Relaxed structures from a DFT study of the gas-phase ligand exchange MoBr4 + SiH2Cl2 → MoBr3Cl + SiH2BrCl

They can include metastable forms and fragments. Learned potentials proposed many of the starting structures.

The reactants' complex (4 Br, 2 Cl, 2 H, 1 Mo and 1 Si atoms, triplet), relaxed in ωB97X-D3(BJ):
10
pbc="F F F"
Mo -0.089 -0.332 -1.727
Br -1.014 -2.026 -0.332
Br -1.546 1.136 -2.896
Br 2.13 0.392 -1.252
Br 0.463 -1.739 -3.569
Cl -0.76 1.316 0.335
Si 0.17 0.485 2.003
H 0.833 1.611 2.681
H 1.084 -0.568 1.549
Cl -1.27 -0.276 3.208
